Relaxed structures from a DFT study of these cases:
- MoCl5 adsorbed on a full inhibitor layer of trichloro(propyl)silane (bound by Si(nPr)Cl3 + H* → SiC3H7Cl2* + HCl; 2.7 per nm²) on amorphous Al2O3 with 7.2 OH per nm²
- the reaction O-H* + MoCl5 → O-MoCl4* + HCl at a full inhibitor layer of trichloro(propyl)silane (bound by Si(nPr)Cl3 + H* → SiC3H7Cl2* + HCl; 2.7 per nm²) on amorphous Al2O3 with 7.2 OH per nm²
- the reaction MoCl5 → MoCl4* + Cl* at a full inhibitor layer of trichloro(propyl)silane (bound by Si(nPr)Cl3 + H* → SiC3H7Cl2* + HCl; 2.7 per nm²) on amorphous Al2O3 with 7.2 OH per nm²
- the reaction O-[C3H7Cl2Si]* + MoCl5 → O-MoCl4* + [C3H7Cl2Si]Cl at a full inhibitor layer of trichloro(propyl)silane (bound by Si(nPr)Cl3 + H* → SiC3H7Cl2* + HCl; 2.7 per nm²) on amorphous Al2O3 with 7.2 OH per nm²
- MoCl5 adsorbed on a full inhibitor layer of trichloro(propyl)silane (bound by Si(nPr)Cl3 + H* → SiC3H7Cl2* + HCl; 2.7 per nm²), less one molecule per cell, on amorphous Al2O3 with 7.2 OH per nm²
- the reaction O-H* + MoCl5 → O-MoCl4* + HCl at a full inhibitor layer of trichloro(propyl)silane (bound by Si(nPr)Cl3 + H* → SiC3H7Cl2* + HCl; 2.7 per nm²), less one molecule per cell, on amorphous Al2O3 with 7.2 OH per nm²
- the reaction MoCl5 → MoCl4* + Cl* at a full inhibitor layer of trichloro(propyl)silane (bound by Si(nPr)Cl3 + H* → SiC3H7Cl2* + HCl; 2.7 per nm²), less one molecule per cell, on amorphous Al2O3 with 7.2 OH per nm²
- the reaction O-[C3H7Cl2Si]* + MoCl5 → O-MoCl4* + [C3H7Cl2Si]Cl at a full inhibitor layer of trichloro(propyl)silane (bound by Si(nPr)Cl3 + H* → SiC3H7Cl2* + HCl; 2.7 per nm²), less one molecule per cell, on amorphous Al2O3 with 7.2 OH per nm²

They can include metastable forms and reference structures, such as a clean host or a free molecule. Learned potentials proposed many of the starting structures, and made any amorphous part.

A slab (Al36C6Cl9H26MoO61Si2, net moment 1 μB), relaxed in r2SCAN+rVV10 with the first 52 atoms held:
141
Lattice="10.3634 0 0 -0.0736 10.699 0 0 0 30" pbc="T T F"
H 0.559 4.656 6
H 9.607 0.713 6.199
H 5.632 10.403 6.731
O 0.467 5.129 6.829
O 9.748 10.666 6.761
H 9.216 6.821 7.071
O 5.081 10.394 7.52
H 5.85 3.325 7.611
H 1.074 0.032 7.696
O 8.667 6.339 7.703
O 9.895 2.857 7.856
O 7.309 9.059 7.923
O 7.394 1.112 8.008
O 5.21 2.731 8.013
O 2.407 3.369 8.13
Al 9.449 4.684 8.081
Al 1.776 5.05 8.104
O 2.843 6.349 8.106
Al 8.641 10.293 8.097
O 1.708 0.529 8.281
Al 1.059 2.227 8.485
Al 5.694 1.061 8.626
O 7.882 4.029 8.639
O 9.609 8.793 8.656
Al 8.473 2.212 8.85
Al 5.698 9.097 8.78
Al 8.071 7.672 8.858
O 3.776 9.044 9.201
Al 3.864 3.176 9.336
O 0.419 4.942 9.326
O 9.387 0.712 9.424
Al 3.141 7.388 9.432
O 4.031 1.361 9.509
O 6.329 7.542 9.528
Al 2.936 10.63 9.5
O 5.972 10.427 9.972
Al 6.879 4.149 10.114
O 0.801 2.328 10.245
O 5.134 4.168 10.174
Al 10.305 8.272 10.16
O 1.593 7.613 10.329
O 9.011 7.104 10.36
O 7.605 2.534 10.503
O 2.728 4.054 10.619
Al 0.226 0.58 10.739
O 4.096 6.629 10.674
Al 0.954 4.024 10.781
O 1.936 10.629 10.955
O 7.274 5.504 11.122
Al 5.875 6.843 11.183
O 9.971 9.604 11.252
Al 4.009 4.947 11.604
Al 5.91 10.104 11.637
Al 8.888 5.926 11.699
O 10.053 4.541 11.938
Al 8.022 1.82 12.087
Al 2.008 7.29 12.075
O 9.733 1.296 12.214
O 6.395 8.437 12.209
O 4.404 10.541 12.47
O 6.884 0.556 12.592
O 2.492 5.671 12.578
O 5.234 5.992 12.634
O 0.304 7.47 12.659
Al 2.568 10.404 12.682
O 4.519 3.584 12.772
Al 10.108 9.157 12.909
O 2.767 8.546 13.055
O 7.651 3.116 13.195
O 2.311 1.452 13.299
O 8.642 5.987 13.477
O 0.913 10.243 13.529
Al 0.402 1.231 13.717
Al 3.528 2.558 13.783
Al 6.033 3.359 13.784
Al 9.61 4.378 13.818
Al 7.092 8.427 13.89
Al 5.396 0.235 13.995
O 8.84 8.646 14.011
Al 2.252 5.441 14.315
Al 5.161 6.151 14.346
O 0.156 2.889 14.352
Al 9.939 7.016 14.371
O 5.083 1.904 14.475
O 0.543 5.506 14.525
O 2.582 3.74 14.739
H 1.634 3.374 14.79
O 6.632 9.948 14.775
O 5.978 4.688 14.932
O 3.508 6.612 14.895
O 6.514 7.128 14.91
Al 2.834 8.375 14.923
O 3.87 10.011 14.858
O 9.483 0.784 14.993
O 1.004 8.015 15.142
O 8.638 4.171 15.378
Al 7.511 5.56 15.579
Al 8.022 10.657 15.625
Al 9.231 2.517 15.718
H 3.81 10.312 15.776
O 8.943 6.823 15.962
H 0.87 8.189 16.084
O 7.609 1.596 16.205
H 8.639 8.502 16.536
H 9.469 6.373 16.639
H 6.883 1.93 16.737
O 2.84 8.67 16.727
O 8.442 9.4 16.937
O 10.138 2.512 17.208
Cl 2.71 1.889 17.436
Cl 1.509 4.961 17.664
Cl 7.044 5.285 17.746
Cl 5.259 10.057 17.771
Si 1.031 2.973 18.036
Si 3.563 8.857 18.12
Cl 0.17 7.988 18.366
Cl 4.213 7.032 18.811
Mo 8.731 9.225 18.964
Cl 8.269 0.705 19.056
H 1.986 10.418 19.158
Cl 7.175 7.855 19.507
C 2.69 9.672 19.541
H 9.125 3.494 19.76
C 0.804 2.778 19.858
H 0.603 1.714 20.041
H 2.093 8.893 20.025
H 4.175 0.488 20.147
H 10.27 4.684 20.325
H 1.735 3.014 20.384
C 10.006 3.624 20.396
C 3.619 10.309 20.582
H 4.425 9.61 20.834
Cl 9.747 9.493 20.987
H 2.143 0.704 21.634
C 9.656 3.268 21.835
C 2.948 -0.001 21.853
H 9.354 2.22 21.91
H 8.835 3.882 22.209
H 2.424 9.823 22.327
H 0.151 3.414 22.495
H 3.617 0.468 22.577

A slab (Al36C6Cl9H26MoO61Si2, net moment 1 μB), relaxed in r2SCAN+rVV10 with the first 52 atoms held:
141
Lattice="10.3634 0 0 -0.0736 10.699 0 0 0 30" pbc="T T F"
H 0.559 4.656 6
H 9.607 0.713 6.199
H 5.632 10.403 6.731
O 0.467 5.129 6.829
O 9.748 10.666 6.761
H 9.216 6.821 7.071
O 5.081 10.394 7.52
H 5.85 3.325 7.611
H 1.074 0.032 7.696
O 8.667 6.339 7.703
O 9.895 2.857 7.856
O 7.309 9.059 7.923
O 7.394 1.112 8.008
O 5.21 2.731 8.013
O 2.407 3.369 8.13
Al 9.449 4.684 8.081
Al 1.776 5.05 8.104
O 2.843 6.349 8.106
Al 8.641 10.293 8.097
O 1.708 0.529 8.281
Al 1.059 2.227 8.485
Al 5.694 1.061 8.626
O 7.882 4.029 8.639
O 9.609 8.793 8.656
Al 8.473 2.212 8.85
Al 5.698 9.097 8.78
Al 8.071 7.672 8.858
O 3.776 9.044 9.201
Al 3.864 3.176 9.336
O 0.419 4.942 9.326
O 9.387 0.712 9.424
Al 3.141 7.388 9.432
O 4.031 1.361 9.509
O 6.329 7.542 9.528
Al 2.936 10.63 9.5
O 5.972 10.427 9.972
Al 6.879 4.149 10.114
O 0.801 2.328 10.245
O 5.134 4.168 10.174
Al 10.305 8.272 10.16
O 1.593 7.613 10.329
O 9.011 7.104 10.36
O 7.605 2.534 10.503
O 2.728 4.054 10.619
Al 0.226 0.58 10.739
O 4.096 6.629 10.674
Al 0.954 4.024 10.781
O 1.936 10.629 10.955
O 7.274 5.504 11.122
Al 5.875 6.843 11.183
O 9.971 9.604 11.252
Al 4.009 4.947 11.604
Al 5.883 10.112 11.64
Al 8.885 5.928 11.701
O 10.06 4.555 11.95
Al 8.002 1.811 12.094
Al 1.995 7.275 12.084
O 9.728 1.308 12.21
O 6.385 8.459 12.209
O 4.382 10.535 12.498
O 6.88 0.532 12.595
O 2.472 5.644 12.556
O 5.242 5.963 12.606
O 0.295 7.467 12.685
Al 2.544 10.391 12.689
O 4.49 3.593 12.809
Al 10.088 9.156 12.898
O 2.745 8.535 13.074
O 7.591 3.103 13.177
O 2.292 1.433 13.281
O 8.634 5.965 13.501
O 0.874 10.241 13.559
Al 0.373 1.246 13.727
Al 3.504 2.533 13.792
Al 6.006 3.331 13.817
Al 9.721 4.377 13.822
Al 7.103 8.535 13.895
Al 5.358 0.216 14.035
O 8.848 8.641 13.994
Al 2.274 5.381 14.3
Al 5.166 6.143 14.31
O 0.221 2.905 14.375
O 5.052 1.887 14.489
O 0.574 5.542 14.505
Al 9.983 7.072 14.453
O 2.595 3.7 14.79
O 3.525 6.535 14.821
O 6.514 7.155 14.766
O 6.641 10.017 14.838
H 1.643 3.334 14.863
O 6.053 4.723 14.917
Al 2.906 8.29 14.938
O 3.916 9.926 14.912
O 9.377 0.895 14.952
Al 7.649 5.646 15.083
O 1.043 8.04 15.247
O 8.659 4.192 15.324
Al 8.016 0.144 15.714
H 1.043 10.166 15.712
Al 9.271 2.592 15.788
O 8.857 6.779 15.898
H 3.914 10.17 15.855
H 1.003 7.974 16.217
O 7.606 1.776 16.338
Cl 1.559 0.305 16.596
O 3.095 8.278 16.711
H 9.214 6.673 16.79
H 7.212 1.938 17.204
O 8.383 9.941 17.199
O 10.176 2.763 17.262
Cl 1.496 5.295 17.532
Cl 5.442 6.811 17.917
Si 3.995 8.3 18.007
Cl 5.021 10.132 17.978
Si 0.723 3.515 18.321
Cl 10.087 7.893 18.573
Cl 2.457 2.454 18.708
Mo 8.775 9.835 18.91
Cl 7.68 1.091 19.488
H 9.209 4.349 19.507
H 2.548 7.232 19.591
C 3.088 8.186 19.601
H 2.318 8.966 19.556
Cl 0.289 0.052 19.915
C 10.164 3.942 19.867
H 9.91 2.99 20.348
Cl 7.467 8.64 20.29
H 0.631 5.865 20.395
H 2.523 4.327 20.853
C 0.423 4.908 20.882
C 3.904 8.326 20.887
H 4.493 9.247 20.855
H 4.621 7.503 20.958
C 1.687 4.384 21.552
H 10.034 5.12 21.648
H 1.531 3.38 21.957
C 3.004 8.338 22.117
H 2.311 9.182 22.08
H 2.407 7.425 22.17
H 1.987 5.032 22.377
H 3.584 8.417 23.038

A slab (Al36C6Cl8H25MoO61Si2, net moment 1 μB), relaxed in r2SCAN+rVV10 with the first 52 atoms held:
139
Lattice="10.3634 0 0 -0.0736 10.699 0 0 0 30" pbc="T T F"
H 0.559 4.656 6
H 9.607 0.713 6.199
H 5.632 10.403 6.731
O 0.467 5.129 6.829
O 9.748 10.666 6.761
H 9.216 6.821 7.071
O 5.081 10.394 7.52
H 5.85 3.325 7.611
H 1.074 0.032 7.696
O 8.667 6.339 7.703
O 9.895 2.857 7.856
O 7.309 9.059 7.923
O 7.394 1.112 8.008
O 5.21 2.731 8.013
O 2.407 3.369 8.13
Al 9.449 4.684 8.081
Al 1.776 5.05 8.104
O 2.843 6.349 8.106
Al 8.641 10.293 8.097
O 1.708 0.529 8.281
Al 1.059 2.227 8.485
Al 5.694 1.061 8.626
O 7.882 4.029 8.639
O 9.609 8.793 8.656
Al 8.473 2.212 8.85
Al 5.698 9.097 8.78
Al 8.071 7.672 8.858
O 3.776 9.044 9.201
Al 3.864 3.176 9.336
O 0.419 4.942 9.326
O 9.387 0.712 9.424
Al 3.141 7.388 9.432
O 4.031 1.361 9.509
O 6.329 7.542 9.528
Al 2.936 10.63 9.5
O 5.972 10.427 9.972
Al 6.879 4.149 10.114
O 0.801 2.328 10.245
O 5.134 4.168 10.174
Al 10.305 8.272 10.16
O 1.593 7.613 10.329
O 9.011 7.104 10.36
O 7.605 2.534 10.503
O 2.728 4.054 10.619
Al 0.226 0.58 10.739
O 4.096 6.629 10.674
Al 0.954 4.024 10.781
O 1.936 10.629 10.955
O 7.274 5.504 11.122
Al 5.875 6.843 11.183
O 9.971 9.604 11.252
Al 4.009 4.947 11.604
Al 5.89 10.119 11.643
Al 8.887 5.925 11.697
O 10.059 4.551 11.946
Al 8.013 1.811 12.088
Al 1.999 7.284 12.086
O 9.734 1.306 12.211
O 6.383 8.456 12.198
O 4.39 10.527 12.515
O 6.896 0.535 12.591
O 2.479 5.657 12.561
O 5.234 5.969 12.613
O 0.293 7.463 12.687
Al 2.546 10.388 12.69
O 4.514 3.578 12.781
Al 10.095 9.155 12.903
O 2.75 8.538 13.084
O 7.617 3.106 13.179
O 2.306 1.43 13.294
O 8.627 5.95 13.498
O 0.89 10.237 13.541
Al 0.393 1.227 13.718
Al 3.521 2.538 13.774
Al 6.019 3.333 13.798
Al 9.707 4.36 13.815
Al 7.097 8.52 13.874
O 8.841 8.644 13.996
Al 5.341 0.216 14.056
Al 2.264 5.409 14.305
Al 5.152 6.152 14.319
O 0.218 2.891 14.358
O 5.067 1.898 14.488
O 0.558 5.53 14.504
Al 9.974 7.063 14.451
O 2.591 3.719 14.723
H 1.64 3.344 14.788
O 3.513 6.569 14.841
O 6.521 7.146 14.757
O 6.627 9.998 14.82
O 6.045 4.718 14.908
O 3.862 9.985 14.944
O 9.442 0.849 14.975
Al 2.857 8.327 14.961
Al 7.644 5.627 15.076
O 1.02 8.03 15.246
O 8.656 4.164 15.341
Al 8.064 0.06 15.668
Al 9.283 2.553 15.771
O 8.851 6.752 15.9
H 3.864 10.212 15.89
H 0.929 8.077 16.212
O 7.654 1.677 16.339
H 9.259 6.518 16.743
O 3.055 8.373 16.745
H 7.141 1.889 17.123
O 8.408 9.706 17.07
O 10.246 2.657 17.213
Cl 1.697 5.092 17.443
Cl 2.797 2.004 17.504
Cl 5.401 6.709 17.747
Si 1.143 3.159 18.028
Si 4.018 8.245 17.995
Cl 5.133 10.022 18.056
Cl 10.182 7.56 18.568
Mo 8.969 9.577 18.719
Cl 0.65 10.514 19.031
H 2.673 7.032 19.548
Cl 8.147 0.843 19.574
H 3.596 4.192 19.556
C 3.221 7.979 19.632
H 2.46 8.756 19.751
C 0.893 3.234 19.865
H 10.186 3.433 19.988
Cl 7.655 8.459 20.199
H 1.053 2.226 20.259
H 1.473 5.261 20.32
C 3.224 4.026 20.57
C 1.72 4.25 20.66
H 4.877 7.141 20.735
C 4.148 7.95 20.848
H 3.486 3.003 20.854
H 4.726 8.877 20.895
H 3.763 4.706 21.233
H 1.407 4.199 21.707
H 2.788 6.841 22.125
C 3.367 7.768 22.144
H 2.665 8.591 22.292
H 4.033 7.733 23.008

A slab (Al36C6Cl4H26O61Si2), relaxed in r2SCAN+rVV10 with the first 52 atoms held:
135
Lattice="10.3634 0 0 -0.0736 10.699 0 0 0 30" pbc="T T F"
H 0.559 4.656 6
H 9.607 0.713 6.199
H 5.632 10.403 6.731
O 0.467 5.129 6.829
O 9.748 10.666 6.761
H 9.216 6.821 7.071
O 5.081 10.394 7.52
H 5.85 3.325 7.611
H 1.074 0.032 7.696
O 8.667 6.339 7.703
O 9.895 2.857 7.856
O 7.309 9.059 7.923
O 7.394 1.112 8.008
O 5.21 2.731 8.013
O 2.407 3.369 8.13
Al 9.449 4.684 8.081
Al 1.776 5.05 8.104
O 2.843 6.349 8.106
Al 8.641 10.293 8.097
O 1.708 0.529 8.281
Al 1.059 2.227 8.485
Al 5.694 1.061 8.626
O 7.882 4.029 8.639
O 9.609 8.793 8.656
Al 8.473 2.212 8.85
Al 5.698 9.097 8.78
Al 8.071 7.672 8.858
O 3.776 9.044 9.201
Al 3.864 3.176 9.336
O 0.419 4.942 9.326
O 9.387 0.712 9.424
Al 3.141 7.388 9.432
O 4.031 1.361 9.509
O 6.329 7.542 9.528
Al 2.936 10.63 9.5
O 5.972 10.427 9.972
Al 6.879 4.149 10.114
O 0.801 2.328 10.245
O 5.134 4.168 10.174
Al 10.305 8.272 10.16
O 1.593 7.613 10.329
O 9.011 7.104 10.36
O 7.605 2.534 10.503
O 2.728 4.054 10.619
Al 0.226 0.58 10.739
O 4.096 6.629 10.674
Al 0.954 4.024 10.781
O 1.936 10.629 10.955
O 7.274 5.504 11.122
Al 5.875 6.843 11.183
O 9.971 9.604 11.252
Al 4.009 4.947 11.604
Al 5.881 10.115 11.635
Al 8.891 5.924 11.706
O 10.072 4.554 11.964
Al 8.008 1.815 12.093
Al 1.995 7.286 12.081
O 9.73 1.31 12.214
O 6.375 8.449 12.188
O 4.381 10.545 12.483
O 6.868 0.554 12.576
O 2.478 5.662 12.566
O 5.239 5.971 12.615
O 0.292 7.453 12.69
Al 2.547 10.408 12.689
O 4.491 3.6 12.804
Al 10.098 9.153 12.904
O 2.751 8.538 13.07
O 7.599 3.111 13.181
O 2.29 1.454 13.276
O 8.631 5.94 13.512
O 0.894 10.241 13.538
Al 0.376 1.224 13.739
Al 3.499 2.549 13.795
Al 6.006 3.347 13.805
Al 9.712 4.357 13.844
Al 7.078 8.517 13.865
Al 5.365 0.244 14.01
O 8.827 8.632 13.972
Al 2.261 5.419 14.3
Al 5.146 6.154 14.315
O 0.197 2.883 14.401
O 5.055 1.911 14.491
Al 9.969 7.063 14.467
O 0.561 5.533 14.556
O 2.585 3.738 14.768
O 6.499 7.157 14.795
O 6.599 9.986 14.769
H 1.642 3.358 14.851
O 6.036 4.731 14.929
O 3.51 6.574 14.868
Al 2.856 8.356 14.935
O 3.857 10.007 14.881
O 9.398 0.827 14.953
Al 7.655 5.644 15.097
O 1.019 8.057 15.221
O 8.63 4.164 15.35
Al 8.007 10.638 15.691
Al 9.178 2.508 15.751
H 3.829 10.266 15.815
O 8.863 6.771 15.94
H 0.877 8.241 16.159
O 7.576 1.589 16.282
H 8.583 7.628 16.333
O 3.065 8.472 16.717
Cl 2.258 1.21 16.778
O 8.429 9.39 16.83
H 6.899 1.863 16.902
H 5.837 7.028 17.202
O 10.007 2.548 17.285
H 4.432 6.051 17.604
H 7.958 9.375 17.667
Si 1.054 2.441 17.978
Cl 2.003 4.283 18.027
C 5.085 6.848 17.982
Si 4 8.353 17.984
Cl 5.206 10.085 18.053
H 7.662 7.389 18.952
H 6.159 5.39 19.134
C 5.762 6.399 19.281
H 0.552 0.746 19.602
H 3.056 0.907 19.684
C 1.058 1.717 19.675
C 6.894 7.316 19.728
Cl 2.883 8.425 19.709
H 6.534 8.323 19.946
H 5.013 6.32 20.073
C 2.436 1.546 20.319
H 0.418 2.353 20.3
H 2.94 2.517 20.367
H 7.376 6.933 20.629
C 2.35 0.942 21.714
H 1.787 10.665 21.684
H 3.342 0.804 22.149
H 1.774 1.584 22.385

A slab (Al36C6Cl9H26MoO61Si2, net moment 1 μB), relaxed in r2SCAN+rVV10 with the first 52 atoms held:
141
Lattice="10.3634 0 0 -0.0736 10.699 0 0 0 30" pbc="T T F"
H 0.559 4.656 6
H 9.607 0.713 6.199
H 5.632 10.403 6.731
O 0.467 5.129 6.829
O 9.748 10.666 6.761
H 9.216 6.821 7.071
O 5.081 10.394 7.52
H 5.85 3.325 7.611
H 1.074 0.032 7.696
O 8.667 6.339 7.703
O 9.895 2.857 7.856
O 7.309 9.059 7.923
O 7.394 1.112 8.008
O 5.21 2.731 8.013
O 2.407 3.369 8.13
Al 9.449 4.684 8.081
Al 1.776 5.05 8.104
O 2.843 6.349 8.106
Al 8.641 10.293 8.097
O 1.708 0.529 8.281
Al 1.059 2.227 8.485
Al 5.694 1.061 8.626
O 7.882 4.029 8.639
O 9.609 8.793 8.656
Al 8.473 2.212 8.85
Al 5.698 9.097 8.78
Al 8.071 7.672 8.858
O 3.776 9.044 9.201
Al 3.864 3.176 9.336
O 0.419 4.942 9.326
O 9.387 0.712 9.424
Al 3.141 7.388 9.432
O 4.031 1.361 9.509
O 6.329 7.542 9.528
Al 2.936 10.63 9.5
O 5.972 10.427 9.972
Al 6.879 4.149 10.114
O 0.801 2.328 10.245
O 5.134 4.168 10.174
Al 10.305 8.272 10.16
O 1.593 7.613 10.329
O 9.011 7.104 10.36
O 7.605 2.534 10.503
O 2.728 4.054 10.619
Al 0.226 0.58 10.739
O 4.096 6.629 10.674
Al 0.954 4.024 10.781
O 1.936 10.629 10.955
O 7.274 5.504 11.122
Al 5.875 6.843 11.183
O 9.971 9.604 11.252
Al 4.009 4.947 11.604
Al 5.873 10.11 11.644
Al 8.887 5.929 11.708
O 10.07 4.548 11.959
Al 8.002 1.796 12.085
Al 1.998 7.286 12.083
O 9.735 1.315 12.215
O 6.362 8.444 12.201
O 4.38 10.539 12.523
O 6.885 0.525 12.577
O 2.479 5.657 12.56
O 5.237 5.967 12.612
O 0.291 7.453 12.674
Al 2.544 10.396 12.688
O 4.487 3.596 12.805
Al 10.096 9.152 12.9
O 2.749 8.538 13.08
O 7.587 3.071 13.186
O 2.295 1.445 13.308
O 8.63 5.944 13.505
O 0.893 10.24 13.531
Al 0.387 1.225 13.727
Al 3.507 2.548 13.798
Al 6.004 3.339 13.811
Al 9.726 4.368 13.823
Al 7.076 8.516 13.883
O 8.822 8.646 13.955
Al 5.361 0.222 14.059
Al 2.27 5.412 14.295
Al 5.155 6.153 14.313
O 0.209 2.878 14.418
Al 9.965 7.058 14.437
O 5.05 1.901 14.497
O 0.572 5.528 14.535
O 2.599 3.732 14.801
O 6.492 7.159 14.816
O 6.628 9.998 14.804
H 1.656 3.359 14.89
O 6.036 4.726 14.917
O 3.513 6.566 14.858
O 9.433 0.829 14.97
Al 2.848 8.334 14.957
O 3.893 9.951 14.959
Al 7.65 5.644 15.156
O 1.008 8.051 15.195
O 8.637 4.15 15.281
Al 9.155 2.506 15.687
Al 8.05 10.616 15.723
O 8.882 6.793 15.885
H 3.904 10.13 15.913
H 0.872 8.139 16.149
H 8.625 7.623 16.344
O 7.646 1.565 16.37
O 2.985 8.406 16.753
O 8.533 9.361 16.813
Cl 2.669 1.51 17.175
H 7.275 1.768 17.241
O 9.863 2.869 17.358
H 3.424 5.521 17.43
H 5.119 5.966 17.43
H 8.317 9.379 17.748
Cl 7.445 4.906 17.893
C 4.195 6.038 18.015
Si 3.713 7.828 18.044
Cl 0.39 5.685 18.065
Cl 5.415 9.003 18.33
H 10.111 0.488 18.421
H 0.762 9.804 18.421
Mo 9.357 3.928 18.684
C 0.45 10.676 19.005
Si 1.94 1.143 19.062
H 4.698 4.309 19.18
C 4.357 5.332 19.371
Cl 7.963 2.145 19.501
H 9.383 8.408 19.637
Cl 2.505 8.097 19.693
H 8.242 9.779 19.747
H 3.369 5.247 19.831
Cl 1.288 2.961 19.853
H 6.289 6.186 19.915
C 9.095 9.285 20.225
Cl 3.499 0.695 20.268
C 5.307 6.006 20.355
C 10.262 10.254 20.371
H 4.918 6.966 20.696
Cl 9.288 4.775 20.843
H 10.008 0.44 20.924
H 0.692 9.786 20.958
H 5.451 5.376 21.234
H 8.749 8.932 21.197

A slab (Al36C3Cl6H19MoO61Si, net moment 1 μB), relaxed in r2SCAN+rVV10 with the first 52 atoms held:
127
Lattice="10.3634 0 0 -0.0736 10.699 0 0 0 30" pbc="T T F"
H 0.559 4.656 6
H 9.607 0.713 6.199
H 5.632 10.403 6.731
O 0.467 5.129 6.829
O 9.748 10.666 6.761
H 9.216 6.821 7.071
O 5.081 10.394 7.52
H 5.85 3.325 7.611
H 1.074 0.032 7.696
O 8.667 6.339 7.703
O 9.895 2.857 7.856
O 7.309 9.059 7.923
O 7.394 1.112 8.008
O 5.21 2.731 8.013
O 2.407 3.369 8.13
Al 9.449 4.684 8.081
Al 1.776 5.05 8.104
O 2.843 6.349 8.106
Al 8.641 10.293 8.097
O 1.708 0.529 8.281
Al 1.059 2.227 8.485
Al 5.694 1.061 8.626
O 7.882 4.029 8.639
O 9.609 8.793 8.656
Al 8.473 2.212 8.85
Al 5.698 9.097 8.78
Al 8.071 7.672 8.858
O 3.776 9.044 9.201
Al 3.864 3.176 9.336
O 0.419 4.942 9.326
O 9.387 0.712 9.424
Al 3.141 7.388 9.432
O 4.031 1.361 9.509
O 6.329 7.542 9.528
Al 2.936 10.63 9.5
O 5.972 10.427 9.972
Al 6.879 4.149 10.114
O 0.801 2.328 10.245
O 5.134 4.168 10.174
Al 10.305 8.272 10.16
O 1.593 7.613 10.329
O 9.011 7.104 10.36
O 7.605 2.534 10.503
O 2.728 4.054 10.619
Al 0.226 0.58 10.739
O 4.096 6.629 10.674
Al 0.954 4.024 10.781
O 1.936 10.629 10.955
O 7.274 5.504 11.122
Al 5.875 6.843 11.183
O 9.971 9.604 11.252
Al 4.009 4.947 11.604
Al 5.875 10.112 11.637
Al 8.891 5.93 11.706
O 10.069 4.557 11.955
Al 8 1.804 12.09
Al 1.997 7.276 12.086
O 9.724 1.31 12.192
O 6.369 8.45 12.195
O 4.38 10.547 12.493
O 6.87 0.541 12.578
O 2.483 5.652 12.582
O 5.239 5.971 12.615
O 0.289 7.443 12.682
Al 2.549 10.397 12.69
O 4.495 3.599 12.8
Al 10.096 9.142 12.901
O 2.75 8.536 13.072
O 7.604 3.077 13.212
O 2.287 1.448 13.293
O 8.629 5.931 13.511
O 0.891 10.236 13.529
Al 0.37 1.218 13.698
Al 3.507 2.545 13.782
Al 6.005 3.347 13.815
Al 9.719 4.372 13.828
Al 7.08 8.527 13.874
Al 5.368 0.237 14.029
O 8.827 8.622 13.964
Al 2.269 5.416 14.328
Al 5.15 6.162 14.317
O 0.17 2.871 14.355
O 5.055 1.91 14.488
O 0.564 5.524 14.547
Al 9.97 7.059 14.467
O 2.606 3.722 14.796
O 6.502 7.163 14.796
O 6.621 10 14.795
O 9.376 0.812 14.899
H 1.681 3.356 14.925
O 6.043 4.736 14.923
O 3.517 6.578 14.871
Al 2.853 8.355 14.945
O 3.86 10.014 14.894
Al 7.652 5.65 15.11
O 1.016 8.041 15.211
O 8.64 4.165 15.354
Al 9.153 2.488 15.627
Al 8.027 10.626 15.736
H 3.877 10.239 15.84
O 8.867 6.766 15.927
H 0.912 8.139 16.169
O 7.691 1.583 16.408
H 8.605 7.603 16.371
O 3.011 8.488 16.716
O 8.472 9.359 16.828
O 10.232 2.603 17.103
H 7.33 1.812 17.273
H 5.904 7.285 17.383
H 4.535 6.211 17.679
H 8.488 9.503 17.776
Cl 1.815 4.829 17.885
Si 3.914 8.479 18.02
Cl 4.975 10.308 17.983
C 5.1 7.055 18.097
Mo -0.014 3.513 18.582
Cl 9.219 5.452 18.938
H 7.427 7.952 19.335
H 6.235 5.728 19.35
Cl 8.462 2.402 19.491
C 5.688 6.669 19.459
Cl 2.746 8.565 19.695
C 6.618 7.727 20.036
Cl 1.28 2.591 20.179
H 4.872 6.471 20.159
H 6.091 8.659 20.247
H 7.074 7.383 20.965
